Relaxed structures from a DFT study of the reaction Si-O + HF → Si-F + H-O of one molecule with one Si-O bond in organosilicate glass (SiCOH) with two methyl groups to three Si (modelled as Si27C18O45H54)

They can include metastable forms, forms that only their symmetry keeps from distorting, and reference structures, such as a clean host or a free molecule. Many lattices were held, and may come from another functional. Learned potentials proposed many of the starting structures, and made any amorphous part.

A cell of the film with the gas or its products, at a minimum along the reaction's path (18 C, 1 F, 55 H, 45 O and 27 Si atoms), relaxed in r2SCAN+rVV10:
146
Lattice="12.1381 -0.1756 0.0355 -0.1779 12.2876 0.3125 0.0369 0.3095 12.2571" pbc="T T T"
O 0.225 0.985 0.188
H 10.797 5.301 0.19
O 1.182 7.378 0.201
C 4.621 10.653 0.492
O 2.082 11.69 0.485
H 4.246 9.627 0.581
H 9.4 3.056 0.914
H 5.64 10.682 0.878
O 4.144 1.05 1.04
O 7.046 4.621 1.04
O 4.379 6.579 1.144
Si 10.723 9.415 1.073
C 10.105 2.253 1.153
H 11.915 4.415 1.222
C 11.294 5.309 1.163
Si 5.519 1.853 1.263
O 11.812 10.614 1.297
Si 3.448 11.789 1.336
H 9.527 1.37 1.447
Si 0.167 6.98 1.419
H 8.345 9.053 1.412
H 8.736 10.775 1.515
O 11.314 8.062 1.718
O 6.667 0.832 1.803
C 9.079 9.773 1.79
H 10.52 5.246 1.936
H 10.689 2.569 2.022
O 5.373 3.072 2.333
Si 6.481 4.271 2.55
Si 4.814 6.799 2.677
O 1.036 6.719 2.765
O 5.623 8.205 2.76
H 9.072 9.706 2.881
O 3.12 11.434 2.885
O 6.374 10.717 3.133
O 5.749 5.579 3.169
H 8.381 2.894 3.293
O 2.084 9.062 3.337
O 8.594 0.035 3.395
Si 6.823 12.247 3.439
H 11.591 0.104 3.479
O 3.519 6.845 3.639
C 7.83 3.759 3.674
H 1.334 1.239 3.791
H 8.534 4.583 3.826
Si 2.04 7.493 3.757
Si 5.787 9.387 3.853
H 11.144 10.655 3.894
H 1.031 2.979 4.01
Si 2.898 10.297 4.001
H 2.638 2.308 4.305
H 10.813 6.136 4.338
O 6.212 0.53 4.415
C 1.565 2.109 4.41
O 4.341 9.741 4.493
C 11.062 11.592 4.451
H 7.418 3.484 4.65
H 10.665 7.833 4.819
O 6.781 8.897 5.015
Si 9.343 11.894 4.998
C 10.806 6.814 5.197
O 1.525 7.365 5.276
O 2.11 10.876 5.278
H 11.745 11.521 5.303
O 8.728 10.52 5.615
H 9.89 3.981 5.664
O 9.399 0.826 5.757
H 9.94 6.565 5.821
Si 5.815 0.109 5.951
Si 0.228 6.863 6.127
Si 1.172 1.863 6.195
Si 7.406 9.799 6.247
O 4.026 12.323 6.318
O 11.727 1.696 6.565
C 9.614 3.573 6.638
O 0.513 5.32 6.565
O 6.262 10.923 6.572
H 6.079 2.393 6.748
H 3.646 5.568 6.737
Si 2.628 11.584 6.667
O 1.731 0.441 6.757
Si 10.139 1.821 6.812
H 8.537 3.698 6.778
O 1.877 3.074 7.026
C 6.336 1.405 7.146
H 7.468 7.558 7.242
H 7.403 1.372 7.366
H 10.133 4.162 7.404
O 0.134 7.814 7.444
Si 1.569 4.571 7.564
C 7.767 8.56 7.562
C 3.144 5.516 7.709
H 8.841 8.557 7.772
H 3.62 9.645 7.764
H 2.963 6.542 8.049
C 2.818 10.35 8.007
H 5.788 1.279 8.085
H 1.896 9.781 8.139
F 8.281 11.102 8.182
O 9.753 1.369 8.327
H 3.83 5.044 8.421
H 7.25 8.809 8.491
H 9.064 10.952 8.734
O 0.787 4.452 8.991
H 9.684 6.907 8.97
H 3.056 10.83 8.963
Si 11.973 7.813 9.058
O 11.668 9.408 9.296
H 7.396 4.029 9.604
H 10.828 5.721 9.622
C 10.555 6.782 9.622
Si 9.531 0.597 9.719
O 1.192 7.607 9.828
O 10.026 11.364 9.835
H 7.001 12.116 9.916
H 2.197 1.874 10.015
H 3.408 3.163 10.143
C 7.789 0.431 10.277
H 6.509 7.76 10.343
H 7.32 1.413 10.393
H 8.127 5.45 10.363
Si 1.161 4.041 10.52
C 7.795 4.423 10.546
Si 11.199 10.412 10.459
C 2.484 2.768 10.581
H 10.252 7.067 10.635
H 8.675 3.829 10.811
O 10.348 1.326 10.89
O 3.462 7.263 11.028
O 0.238 11.552 10.987
Si 1.873 6.986 11.15
O 11.916 3.392 11.27
O 1.63 5.397 11.285
O 5.22 5.288 11.444
C 6.22 7.928 11.386
H 5.989 8.989 11.51
H 2.709 2.47 11.608
H 7.605 12.25 11.581
O 10.603 9.55 11.7
H 4.671 11.214 11.683
Si 4.809 6.829 11.822
Si 6.511 4.372 11.856
Si 11.218 2.123 11.991
H 7.088 7.694 12.013
O 6.027 2.826 12.11
Si 0.545 12.06 12.512

A cell of the film with the gas or its products, at a minimum along the reaction's path (18 C, 1 F, 55 H, 45 O and 27 Si atoms), relaxed in r2SCAN+rVV10:
146
Lattice="12.1381 -0.1756 0.0355 -0.1779 12.2876 0.3125 0.0369 0.3095 12.2571" pbc="T T T"
H 10.534 5.003 0.378
H 8.088 9.109 0.544
Si 10.521 9.378 0.585
H 8.535 10.817 0.632
H 3.48 9.686 0.747
C 4.012 10.643 0.668
C 9.858 2.018 0.842
H 9.26 2.932 0.809
H 9.182 1.176 1.026
C 8.791 9.818 0.995
H 5.04 10.495 1.013
O 5.348 7.118 1.149
O 11.592 10.497 1.131
O 1.641 12.174 1.052
O 4.075 1.102 1.234
O 7.149 4.495 1.294
C 11.074 5.157 1.317
Si 11.959 6.761 1.308
O 10.881 7.973 1.32
Si 5.535 1.758 1.412
H 11.772 4.323 1.433
Si 3.138 11.948 1.629
H 10.527 2.091 1.707
O 6.603 0.572 1.754
H 10.341 5.115 2.13
H 8.636 9.79 2.077
O 5.563 2.858 2.607
O 0.809 6.994 2.561
Si 5.028 6.883 2.714
Si 6.492 4.201 2.77
O 3.443 7.039 2.961
O 5.492 5.411 3.18
O 3.009 11.582 3.209
O 6.44 10.521 3.31
O 1.964 9.181 3.406
Si 6.854 12.088 3.425
Si 2.004 7.558 3.47
H 11.476 11.638 3.467
O 5.895 7.955 3.558
O 8.452 12.225 3.623
H 8.432 3.114 3.831
H 10.724 10.1 3.84
C 7.823 4.007 4.015
H 8.48 4.884 3.996
H 0.778 0.834 4.227
Si 2.819 10.313 4.183
Si 5.809 9.384 4.287
C 10.981 11.078 4.263
O 6.256 0.452 4.368
H 2.276 1.746 4.437
H 0.722 2.591 4.473
H 10.963 5.902 4.526
O 4.261 9.706 4.584
C 1.233 1.665 4.764
Si 9.456 11.885 4.874
H 7.402 3.931 5.02
O 1.794 7.063 4.988
H 10.931 7.612 4.982
H 11.697 10.908 5.074
O 9.896 1.001 5.355
C 11.097 6.597 5.361
O 2.095 10.723 5.565
O 6.586 9.348 5.699
H 5.473 2.859 5.843
Si 5.754 0.468 5.917
O 8.705 10.858 5.88
Si 0.646 6.622 6.05
H 10.326 6.385 6.109
H 10.612 3.899 6.176
O 4.012 12.348 6.264
O 0.941 5.079 6.486
Si 1.168 1.486 6.593
C 5.901 2.173 6.583
Si 7.403 10.354 6.705
Si 10.219 1.576 6.844
H 6.936 2.463 6.779
H 8.954 3.7 6.768
C 9.992 3.396 6.924
H 4.06 4.948 6.9
Si 2.809 11.428 6.865
O 6.443 11.639 7.048
O 11.776 1.216 7.21
O 1.952 2.75 7.237
O 0.811 7.585 7.347
H 5.324 2.283 7.505
O 1.687 12.421 7.496
Si 1.81 4.314 7.635
H 4.13 9.52 7.581
C 3.481 5.068 7.822
O 9.254 0.818 7.912
H 10.314 3.751 7.911
H 3.394 6.137 8.037
H 8.129 8.412 7.961
C 3.474 10.237 8.089
C 7.907 9.455 8.212
H 4.045 4.604 8.639
H 2.686 9.688 8.607
H 8.798 9.91 8.655
H 11.558 11.946 8.678
H 4.072 10.769 8.837
H 10.143 7.308 8.851
Si 0.439 7.762 8.913
O 0.927 4.381 9.003
H 7.119 9.462 8.967
H 6.424 0.618 9.065
H 10.956 5.739 9.083
O 0.41 9.354 9.223
H 6.843 2.323 9.307
O 11.092 11.368 9.303
C 10.964 6.795 9.366
Si 8.794 0.797 9.469
C 7.044 1.306 9.648
H 5.495 7.618 9.65
H 7.303 4.603 9.783
O 1.688 7.15 9.766
H 2.001 1.59 10.073
H 3.281 2.808 10.21
Si 11.867 10.283 10.207
O 9.816 1.712 10.329
H 10.767 6.867 10.441
F 8.632 11.6 10.371
Si 1.103 3.849 10.535
C 2.322 2.478 10.627
H 6.742 1.239 10.696
H 8.538 3.754 10.729
H 6.88 7.828 10.737
C 5.792 7.923 10.659
C 7.797 4.554 10.76
H 5.54 8.982 10.78
H 8.327 5.503 10.903
O 11.753 3.298 11.111
O 0.863 11.182 11.114
O 10.793 9.585 11.219
Si 1.869 6.687 11.303
O 1.649 5.093 11.437
Si 10.841 2.027 11.553
H 2.505 2.197 11.667
O 11.845 0.783 11.761
O 5.28 5.33 11.782
O 3.332 7.094 11.816
Si 4.932 6.919 11.93
H 4.074 11.224 11.864
Si 6.554 4.365 12.1
O 0.769 7.461 12.196
O 6.009 2.829 12.298
Si 0.413 11.98 12.466

A cell of the film after the reaction (18 C, 1 F, 55 H, 45 O and 27 Si atoms), relaxed in r2SCAN+rVV10:
146
Lattice="12.1381 -0.1756 0.0355 -0.1779 12.2876 0.3125 0.0369 0.3095 12.2571" pbc="T T T"
H 10.533 4.994 0.398
H 8.076 9.115 0.48
Si 10.507 9.384 0.559
C 4.028 10.658 0.638
H 8.519 10.821 0.605
H 3.496 9.701 0.702
H 9.264 2.919 0.83
C 9.88 2.017 0.864
C 8.772 9.816 0.954
H 5.057 10.504 0.98
H 9.224 1.165 1.072
O 5.347 7.115 1.144
O 11.572 10.497 1.126
O 1.642 12.144 1.096
O 4.071 1.115 1.205
O 7.145 4.501 1.316
C 11.088 5.157 1.327
Si 11.954 6.772 1.298
O 10.861 7.97 1.281
Si 5.532 1.761 1.413
H 11.798 4.333 1.432
Si 3.16 11.949 1.624
H 10.563 2.116 1.714
O 6.581 0.566 1.774
H 8.601 9.77 2.033
H 10.371 5.109 2.153
O 5.552 2.856 2.614
O 0.787 7.043 2.56
Si 5.01 6.883 2.706
Si 6.471 4.204 2.784
O 3.425 7.051 2.939
O 5.456 5.406 3.178
O 3.095 11.586 3.209
O 6.425 10.508 3.314
O 1.984 9.213 3.397
Si 6.829 12.076 3.442
Si 1.998 7.59 3.46
H 11.467 11.665 3.452
O 5.878 7.945 3.56
O 8.427 12.221 3.638
H 10.714 10.123 3.808
H 8.385 3.115 3.889
C 7.791 4.023 4.043
H 8.462 4.888 4
H 0.831 0.795 4.218
Si 2.847 10.33 4.188
C 10.975 11.095 4.242
Si 5.809 9.37 4.3
O 6.227 0.42 4.394
H 2.299 1.755 4.432
H 0.721 2.555 4.426
H 10.953 5.967 4.52
O 4.268 9.697 4.633
C 1.254 1.651 4.744
Si 9.451 11.889 4.875
H 7.364 3.985 5.048
O 1.789 7.096 4.979
H 10.921 7.666 5.015
H 11.694 10.911 5.047
O 9.882 1.007 5.354
C 11.092 6.643 5.37
O 2.096 10.767 5.546
O 6.616 9.322 5.693
H 5.507 2.83 5.884
O 8.73 10.847 5.886
Si 5.766 0.437 5.956
Si 0.645 6.653 6.045
H 10.56 3.918 6.129
H 10.327 6.412 6.118
O 4.024 12.327 6.355
O 0.932 5.106 6.473
Si 1.167 1.501 6.575
C 5.941 2.141 6.617
Si 7.433 10.323 6.705
Si 10.212 1.597 6.835
H 6.983 2.421 6.792
H 8.929 3.712 6.788
C 9.975 3.417 6.905
H 4.05 4.968 6.892
Si 2.782 11.419 6.888
O 6.468 11.599 7.064
O 11.773 1.251 7.186
O 1.951 2.771 7.207
O 0.826 7.611 7.344
H 5.384 2.257 7.55
O 1.666 12.434 7.499
Si 1.799 4.331 7.619
C 3.468 5.086 7.812
O 9.257 0.845 7.916
H 10.332 3.783 7.876
H 8.165 8.362 7.923
H 2.865 9.195 7.914
H 3.383 6.155 8.03
H 4.429 10.022 8.009
C 3.346 10.158 8.101
C 7.948 9.4 8.195
H 4.03 4.62 8.63
H 8.841 9.848 8.641
H 11.607 11.979 8.682
H 10.159 7.324 8.816
Si 0.453 7.791 8.911
O 0.913 4.385 8.985
H 7.166 9.394 8.957
H 6.42 0.605 9.102
H 10.974 5.768 9.115
H 3.117 10.453 9.13
O 0.437 9.383 9.217
O 11.129 11.409 9.304
H 6.848 2.306 9.364
C 10.973 6.834 9.362
Si 8.801 0.779 9.471
H 5.488 7.628 9.643
C 7.053 1.283 9.682
H 7.378 4.6 9.81
O 1.694 7.159 9.762
H 1.973 1.586 10.04
H 3.261 2.796 10.183
Si 11.887 10.306 10.203
F 8.642 11.563 10.324
O 9.819 1.669 10.359
H 10.757 6.943 10.43
Si 1.088 3.847 10.515
C 2.3 2.469 10.6
H 6.77 1.2 10.734
H 6.873 7.84 10.729
C 5.785 7.931 10.653
H 8.583 3.742 10.78
C 7.849 4.55 10.798
H 5.527 8.989 10.778
H 8.385 5.494 10.951
O 11.738 3.297 11.094
O 0.879 11.188 11.131
O 10.799 9.606 11.195
Si 1.869 6.681 11.295
O 1.638 5.087 11.42
Si 10.849 2.021 11.566
H 2.482 2.181 11.637
O 11.877 0.798 11.786
O 5.31 5.332 11.766
O 3.335 7.07 11.812
H 4.09 11.258 11.839
Si 4.938 6.915 11.922
Si 6.578 4.368 12.113
O 0.775 7.459 12.192
O 6.03 2.832 12.308
Si 0.419 11.977 12.486

A cell of the film after the gas was taken out (18 C, 54 H, 45 O and 27 Si atoms), relaxed in r2SCAN+rVV10:
144
Lattice="12.1381 -0.1756 0.0355 -0.1779 12.2876 0.3125 0.0369 0.3095 12.2571" pbc="T T T"
H 10.821 5.151 0.298
H 3.998 9.602 0.541
C 4.465 10.594 0.511
O 1.957 11.82 0.62
H 9.293 3.13 0.654
C 9.868 2.221 0.841
O 4.16 1.035 1.035
H 9.163 1.403 1.029
Si 10.685 9.326 1.002
H 5.461 10.521 0.956
O 7.137 4.545 1.086
O 4.67 6.815 1.209
Si 5.555 1.799 1.264
H 11.997 4.319 1.314
C 11.34 5.191 1.26
O 11.752 10.54 1.259
H 8.647 10.646 1.347
Si 0.153 6.917 1.44
H 8.311 8.907 1.374
Si 3.382 11.804 1.374
O 11.261 7.979 1.687
C 9.024 9.676 1.688
O 6.681 0.74 1.777
H 10.441 2.377 1.761
H 10.585 5.106 2.049
O 5.451 2.994 2.364
Si 6.558 4.192 2.59
O 1.083 6.747 2.761
Si 4.974 6.805 2.788
H 9.028 9.691 2.781
O 3.169 11.46 2.947
O 5.796 5.484 3.204
O 5.867 8.108 3.16
O 6.444 10.674 3.217
O 8.664 0.017 3.339
H 8.485 2.849 3.322
O 2.192 9.064 3.329
Si 6.887 12.22 3.438
H 11.487 11.862 3.532
O 3.59 6.827 3.616
C 7.909 3.69 3.72
Si 2.121 7.493 3.736
H 8.596 4.525 3.892
H 0.425 1.559 3.96
Si 2.955 10.303 4.043
H 2.114 2.072 4.09
Si 5.887 9.426 4.088
H 10.958 10.294 4.124
H 0.817 3.249 4.331
O 6.309 0.548 4.416
H 10.91 5.975 4.36
C 11.074 11.347 4.403
C 1.11 2.208 4.509
O 4.39 9.77 4.592
H 7.503 3.383 4.688
H 10.807 7.706 4.703
Si 9.462 12.032 4.943
C 10.92 6.718 5.163
H 11.812 11.382 5.21
O 1.621 7.367 5.259
O 2.133 10.847 5.314
O 9.765 1.167 5.41
O 6.828 9.206 5.38
H 10.049 6.542 5.803
O 4.191 0.14 5.912
O 8.745 10.943 5.916
Si 5.787 0.365 5.957
H 10.118 4.163 6.031
Si 0.345 6.804 6.099
Si 1.119 1.886 6.324
H 5.721 2.751 6.495
O 0.683 5.262 6.501
Si 7.446 10.197 6.534
O 1.717 0.435 6.731
Si 2.663 11.628 6.656
Si 10.173 1.86 6.828
H 3.821 5.52 6.774
C 9.674 3.628 6.875
H 8.592 3.781 6.851
O 6.325 11.326 6.907
O 11.775 1.762 7.023
C 6.145 1.857 6.965
O 2.031 3.039 7.035
H 7.217 2 7.117
O 0.227 7.72 7.429
Si 1.712 4.545 7.551
H 8.675 8.449 7.647
C 3.285 5.489 7.728
H 10.068 4.079 7.794
H 3.687 9.7 7.753
O 9.429 1.028 8.01
H 5.679 1.748 7.95
H 3.092 6.52 8.043
C 7.906 9.16 7.968
C 2.959 10.465 8.042
H 7.04 8.59 8.314
H 2.03 9.967 8.332
H 3.941 5.025 8.475
H 8.309 9.737 8.803
H 3.342 10.993 8.922
O 0.889 4.454 8.953
H 9.752 6.877 8.958
Si -0.077 7.901 9.005
O 11.777 9.315 9.265
Si 9.446 0.38 9.493
H 7.236 4.191 9.583
H 10.864 5.648 9.588
C 10.624 6.716 9.601
H 6.981 11.783 9.616
O 10.102 11.268 9.746
O 1.276 7.499 9.813
H 2.129 1.78 10.028
H 6.335 7.669 10.101
H 7.191 1.007 10.231
H 3.372 3.035 10.18
H 8.143 5.46 10.416
Si 11.236 10.324 10.393
C 7.543 12.352 10.364
O 10.191 1.399 10.508
Si 1.143 3.982 10.487
C 7.74 4.448 10.522
C 2.424 2.671 10.594
H 8.58 3.758 10.646
H 10.336 6.998 10.62
O 0.303 11.416 10.965
O 11.84 3.35 11.124
Si 1.875 6.893 11.181
O 3.46 7.195 11.173
C 6.203 7.914 11.159
H 5.968 8.98 11.236
O 1.618 5.305 11.314
H 7.533 11.786 11.303
H 2.611 2.378 11.629
O 5.234 5.282 11.61
O 10.611 9.46 11.629
Si 11.028 2.076 11.719
H 7.163 7.744 11.661
H 4.608 11.187 11.715
Si 6.542 4.349 11.909
Si 4.879 6.858 11.873
O 6.068 2.792 12.122
O 12.126 1.021 12.285
O 1.156 7.612 12.44
Si 0.454 12.015 12.475

A cell of the film with the gas or its products, at a minimum along the reaction's path (18 C, 1 F, 55 H, 45 O and 27 Si atoms), relaxed in r2SCAN+rVV10:
146
Lattice="12.0142 -0.9735 0.2358 -0.9962 12.2226 0.3549 0.2379 0.334 12.0871" pbc="T T T"
O 0.475 6.101 0.31
H 3.715 1.75 0.525
Si 1.994 5.587 0.531
H 1.081 8.977 0.468
H 7.885 9.707 0.664
O 4.141 8.848 0.88
H 7.842 3.164 1.053
Si 11.162 5.43 1.435
F 7.873 2.361 1.573
H 10.205 9.81 1.566
H 9.268 11.311 1.585
O 7.917 6.052 1.858
H -0.573 8.777 1.883
O 2.252 5.396 2.11
C 9.808 10.599 2.213
O 10.731 4.111 2.276
O 5.784 7.46 2.411
Si 4.617 8.581 2.389
H 11.333 1.1 2.459
C 11.397 6.828 2.61
H 9.61 1.378 2.724
H 10.654 11.127 2.662
Si 7.273 7.089 2.902
H 0.303 7.668 2.955
O 8.164 8.431 3.012
H 1.542 9.869 2.957
O 5.156 9.973 3.006
C 10.597 1.455 3.187
H 10.571 6.845 3.328
O 3.381 8.051 3.287
H 3.368 2.83 3.384
H 0.61 11.298 3.426
Si 8.733 9.876 3.522
Si 10.966 3.199 3.61
Si 2.024 4.891 3.64
H 7.117 3.642 3.728
C 1.426 10.637 3.727
H 2.35 11.226 3.741
O 0.516 4.329 3.817
H 5.744 0.42 3.938
O 7.468 10.839 3.901
H 7.559 1.963 3.998
H 4.314 4.209 3.961
H 10.632 0.803 4.064
H 1.118 2.039 4.086
C 3.351 3.692 4.057
O 7.222 6.308 4.31
Si 5.936 10.496 4.339
H 0.656 0.39 4.527
C 7.3 2.895 4.505
O 2.156 6.182 4.628
C 6.015 -0.313 4.704
H 2.309 0.948 4.829
C 1.26 1.253 4.826
O 10.024 3.74 4.823
Si 3.029 7.518 4.78
O 9.596 9.652 4.882
H 6.368 2.743 5.058
H 3.261 3.333 5.086
O -0.366 9.136 5.38
O 6.023 9.266 5.412
Si 1.107 9.827 5.354
H 6.585 0.199 5.482
H 4.096 11.531 5.516
Si 8.634 3.458 5.631
O 4.388 7.217 5.615
O 2.202 8.645 5.578
O 9.255 7.167 5.735
Si 7.872 6.349 5.795
Si 10.104 8.523 5.92
O 8.169 4.866 6.329
Si 5.529 8.078 6.385
Si 0.679 1.756 6.492
O 11.092 1.027 6.647
O 1.22 10.85 6.6
H 7.707 11.454 6.583
H 5.261 4.821 6.736
O 6.78 7.099 6.734
O 8.861 2.389 6.831
O 1.409 3.116 7.024
H 1.293 6.24 7.189
C 8.741 -0.452 7.276
Si 9.677 1.118 7.444
H 5.864 3.32 7.447
O 9.943 9.085 7.422
H 4.139 3.702 7.529
H 2.972 5.793 7.492
O 0.978 0.56 7.558
C 5.142 4.135 7.58
H 7.717 -0.374 7.657
O 4.961 8.659 7.785
C 1.967 5.782 7.92
H 3.994 0.249 8.065
H 11.417 6.431 8.115
Si 0.839 11.412 8.087
H 8.253 10.973 8.183
Si 1.365 4.095 8.329
H 9.796 6.232 8.783
H 1.971 6.412 8.818
C 10.747 6.761 8.915
Si 10.51 8.581 8.879
O -0.091 10.336 8.887
O 9.963 1.393 9.025
C 2.405 11.743 8.986
O 11.851 3.253 9.09
H 3.006 10.837 9.112
Si 5.474 4.934 9.212
O 5.099 6.507 9.273
Si 5.326 8.1 9.271
O 2.267 3.371 9.484
O 7.056 4.785 9.566
O 6.856 8.517 9.558
H 6.924 1.772 9.846
Si 10.598 2.619 9.894
H 11.171 6.428 9.869
O 9.466 3.79 9.994
O 9.426 9.056 9.992
H 2.201 12.172 9.969
O 4.623 4.186 10.385
O 4.339 8.775 10.36
Si 7.95 3.868 10.552
Si 8.002 8.713 10.691
C 7.207 2.204 10.814
Si 3.191 3.54 10.806
H 1.3 9.272 10.784
H 4.085 1.254 11.059
H 7.9 1.513 11.302
H 7.751 11.045 11.342
H 6.311 2.272 11.434
H 11.751 1.133 11.456
O 8.106 7.276 11.454
C 3.455 1.925 11.649
C 11.101 2.01 11.555
H 2.095 10.605 11.637
Si 3.485 8.598 11.732
C 1.907 9.528 11.657
H 2.501 1.423 11.843
C 7.547 10.082 11.825
O 2.432 4.525 11.853
O 8.038 4.672 12.006
O 3.252 7.011 12.005
H 11.655 2.785 12.096
H 6.485 10.048 12.083
H 10.238 1.73 12.169
Si 8.64 6.131 12.433
O 10.251 6.087 12.415

A cell of the film with the gas or its products, at a minimum along the reaction's path (18 C, 1 F, 55 H, 45 O and 27 Si atoms), relaxed in r2SCAN+rVV10:
146
Lattice="12.0142 -0.9735 0.2358 -0.9962 12.2226 0.3549 0.2379 0.334 12.0871" pbc="T T T"
O 0.504 6.116 0.311
O 10.038 5.852 0.429
Si 2.005 5.538 0.549
H 3.651 1.753 0.593
H 7.803 2.353 0.667
O 4.143 8.788 0.935
H 10.07 9.733 1.403
F 5.458 4.488 1.521
H 6.269 4.975 1.492
Si 11.215 5.44 1.47
H 9.333 11.324 1.634
O 7.751 5.98 1.748
H -0.421 8.745 1.981
O 2.242 5.377 2.133
C 9.829 10.499 2.148
O 10.783 4.086 2.261
H 11.393 1.036 2.409
O 5.771 7.446 2.515
C -0.516 7.762 2.451
Si 4.593 8.546 2.455
H 9.672 1.368 2.59
H 10.767 10.886 2.557
Si 7.272 7.034 2.889
H 0.386 7.576 3.044
O 8.226 8.324 2.953
H 1.583 9.815 2.951
C 10.639 1.418 3.102
O 5.112 9.943 3.082
H 3.351 2.738 3.3
H 7.384 3.688 3.382
H 10.659 6.83 3.391
O 3.369 7.993 3.351
Si 8.77 9.775 3.467
H 0.769 11.297 3.475
Si 11.029 3.152 3.576
Si 2.076 4.821 3.649
H 7.649 1.967 3.708
C 1.535 10.567 3.743
O 0.561 4.266 3.823
O 7.498 10.726 3.848
H 2.5 11.085 3.762
H 5.802 0.366 3.938
H 4.353 4.079 3.853
H 10.599 0.754 3.971
C 3.386 3.584 3.993
H 1.091 1.992 4.069
C 7.399 2.929 4.169
O 7.312 6.212 4.266
Si 5.978 10.444 4.372
H 0.612 0.344 4.506
H 6.386 2.85 4.574
C 6.151 -0.302 4.73
O 2.245 6.069 4.691
H 2.263 0.895 4.827
C 1.216 1.206 4.812
O 10.079 3.659 4.793
Si 3.066 7.44 4.847
O 9.621 9.541 4.832
H 3.327 3.208 5.018
H 6.801 0.267 5.399
O -0.31 9.106 5.384
Si 1.174 9.77 5.366
Si 8.626 3.364 5.472
O 6.068 9.23 5.466
O 2.216 8.551 5.645
O 9.343 7.052 5.727
O 4.437 7.189 5.681
H 4.279 11.597 5.663
Si 7.948 6.246 5.758
Si 10.148 8.443 5.895
O 8.183 4.737 6.25
Si 5.62 8.011 6.43
Si 0.631 1.705 6.479
H 7.823 11.239 6.517
O 8.718 2.181 6.571
O 1.304 10.834 6.578
O 11.048 0.994 6.652
H 4.934 4.894 6.708
O 6.875 7.014 6.694
O 1.378 3.044 7.039
H 5.743 3.382 7.138
Si 9.574 1.026 7.338
H 1.234 6.159 7.28
O 9.959 9.038 7.379
O 0.923 0.48 7.516
H 4.015 3.582 7.456
C 4.979 4.099 7.458
C 7.767 11.608 7.546
H 2.894 5.749 7.713
O 5.161 8.534 7.889
H 6.717 11.626 7.856
H 3.943 0.36 8.053
C 1.857 5.696 8.053
Si 0.867 11.388 8.051
H 8.3 10.883 8.167
H 11.149 6.352 8.303
Si 1.266 3.984 8.373
O -0.022 10.257 8.817
O 9.7 1.403 8.916
Si 10.502 8.646 8.876
H 1.762 6.298 8.966
H 9.54 6.393 9.02
C 2.397 11.817 8.969
O 11.724 3.103 9.051
Si 5.443 4.705 9.142
C 10.547 6.821 9.089
H 3.056 10.953 9.104
O 5.366 6.322 9.298
O 6.951 4.174 9.43
Si 5.543 7.916 9.354
O 2.106 3.234 9.557
O 7.068 8.318 9.705
Si 10.468 2.485 9.863
O 9.487 9.373 9.918
H 2.155 12.238 9.948
H 10.971 6.52 10.053
O 9.454 3.714 10.167
O 4.483 4.096 10.303
O 4.554 8.591 10.439
H 1.49 9.149 10.604
H 7.204 11.333 10.596
Si 7.953 4.016 10.691
Si 8.105 9.064 10.714
Si 3.096 3.451 10.829
H 11.668 0.819 11.205
H 4.106 1.223 11.155
H 7.432 1.723 11.395
C 11.013 1.67 11.422
O 7.976 5.485 11.397
C 7.404 10.615 11.399
C 2.032 9.436 11.509
H 2.233 10.509 11.46
C 3.422 1.869 11.713
Si 3.587 8.49 11.739
H 2.497 1.315 11.902
C 7.396 2.712 11.867
O 2.374 4.463 11.88
O 8.467 8.032 11.927
H 6.468 10.424 11.934
H 10.151 1.303 11.988
O 3.307 6.918 12.025
H 11.561 2.377 12.055
H 8.109 11.084 12.092
H 6.374 2.903 12.203
Si 8.709 6.509 12.376
H 1.371 9.26 12.364
